Relaxed structures: F-43m CdSe(110) on P4/nmm LaOBr(001)

2 cells of CdSe(110) on 3 of LaOBr(001), with [1-10] along [100]; the film is strained by +1.7% and −4.1% in the plane and +0.7% along its normal. The learned potential PET-MAD placed the film on the substrate, for up to three pairs of terminations. DFT then relaxed up to 6 Å on each side of the interface, with the rest of the substrate held and the rest of the film rigid, and the same atoms of each slab alone.

The interface (18 Br, 22 Cd, 18 La, 18 O and 22 Se atoms), relaxed in r2SCAN+rVV10:
98
Lattice="4.1433 0 0 0 12.4299 0 0 0 60.48" pbc="T T F"
Br 2.07 0.003 7.909
Br 2.07 4.146 7.909
Br 2.07 8.29 7.909
La 0.003 2.072 9.498
La 0.003 6.215 9.498
La 0.003 10.358 9.498
O 0.007 0.002 10.694
O 2.076 2.072 10.692
O 0.007 4.145 10.694
O 2.076 6.216 10.692
O 0.007 8.289 10.694
O 2.076 10.359 10.692
La 2.073 0.003 11.895
La 2.073 4.146 11.895
La 2.073 8.289 11.895
Br 0 2.072 13.387
Br 0 6.215 13.387
Br 0 10.358 13.387
Br 2.072 0 15.412
Br 2.072 4.143 15.412
Br 2.072 8.287 15.412
La 0 2.072 16.905
La 0 6.215 16.905
La 0 10.358 16.905
O 0 0 18.1
O 2.072 2.072 18.1
O 0 4.143 18.1
O 2.072 6.215 18.1
O 0 8.287 18.1
O 2.072 10.358 18.1
La 2.072 0 19.294
La 2.072 4.143 19.294
La 2.072 8.287 19.294
Br 0 2.072 20.787
Br 0 6.215 20.787
Br 0 10.358 20.787
Br 2.072 0 22.813
Br 2.072 4.143 22.813
Br 2.072 8.287 22.813
La 0.001 2.038 24.28
La 0 6.25 24.265
La 0 10.349 24.395
O 0.001 4.143 25.368
O 2.073 6.255 25.446
O 2.073 2.029 25.474
O 0.001 8.295 25.571
O 2.073 10.354 25.601
O 0.001 12.414 25.585
La 2.072 4.166 26.565
La 2.073 0.017 26.764
La 2.072 8.236 26.774
Br 0.001 2.278 28.117
Br 0.001 6.021 28.126
Br 0.001 10.356 28.395
Se 2.074 7.615 30.475
Se 2.075 0.677 30.599
Cd 0.004 2.14 31.093
Cd 0.002 8.995 31.105
Cd 2.07 5.927 32.483
Se 4.141 4.253 32.622
Cd 2.074 12.091 32.984
Se 0.002 10.521 33.152
Cd 4.136 2.902 34.919
Se 2.068 7.206 34.877
Se 2.064 1.279 35.045
Cd 4.139 8.801 35.127
Se 4.134 4.269 37.157
Cd 2.062 5.884 37.158
Se 4.134 10.484 37.157
Cd 2.062 12.099 37.158
Se 2.062 1.162 39.333
Cd 4.134 2.777 39.334
Se 2.062 7.377 39.333
Cd 4.134 8.992 39.334
Se 4.134 4.269 41.509
Cd 2.062 5.884 41.51
Se 4.134 10.484 41.509
Cd 2.062 12.099 41.51
Se 2.062 1.162 43.685
Cd 4.134 2.777 43.686
Se 2.062 7.377 43.685
Cd 4.134 8.992 43.686
Se 4.134 4.269 45.86
Cd 2.062 5.884 45.861
Se 4.134 10.484 45.86
Cd 2.062 12.099 45.861
Cd 4.138 2.73 47.976
Cd 4.138 8.945 47.976
Se 2.066 1.11 48.076
Se 2.066 7.325 48.076
Se 4.14 4.261 50.134
Se 4.14 10.476 50.134
Cd 2.07 5.88 50.341
Cd 2.07 12.095 50.341
Cd 4.14 2.304 51.802
Cd 4.14 8.518 51.802
Se 2.069 1.004 52.579
Se 2.069 7.219 52.579

The strained slab of F-43m CdSe(110) alone (22 Cd and 22 Se atoms), relaxed in r2SCAN+rVV10:
44
Lattice="4.1433 0 0 0 12.4299 0 0 0 35.84" pbc="T T F"
Se 2.063 1.001 6.851
Se 2.062 7.217 6.851
Cd 4.134 2.3 7.628
Cd 4.133 8.516 7.629
Cd 2.063 5.878 9.088
Cd 2.063 12.093 9.089
Se 4.133 4.26 9.296
Se 4.133 10.475 9.297
Se 2.059 1.11 11.351
Se 2.06 7.324 11.352
Cd 4.132 2.729 11.452
Cd 4.133 8.943 11.452
Se 4.127 4.269 13.568
Cd 2.056 5.884 13.569
Se 4.127 10.484 13.568
Cd 2.056 12.099 13.569
Se 2.056 1.162 15.743
Cd 4.127 2.777 15.744
Se 2.056 7.377 15.743
Cd 4.127 8.992 15.744
Se 4.127 4.269 17.919
Cd 2.056 5.884 17.92
Se 4.127 10.484 17.919
Cd 2.056 12.099 17.92
Se 2.056 1.162 20.095
Cd 4.127 2.777 20.096
Se 2.056 7.377 20.095
Cd 4.127 8.992 20.096
Se 4.127 4.269 22.271
Cd 2.056 5.884 22.272
Se 4.127 10.484 22.271
Cd 2.056 12.099 22.272
Cd 4.132 2.73 24.386
Cd 4.132 8.945 24.386
Se 2.059 1.11 24.486
Se 2.059 7.325 24.486
Se 4.134 4.262 26.544
Se 4.134 10.476 26.544
Cd 2.064 5.88 26.751
Cd 2.064 12.095 26.751
Cd 4.134 2.304 28.212
Cd 4.134 8.519 28.212
Se 2.063 1.004 28.989
Se 2.063 7.219 28.989
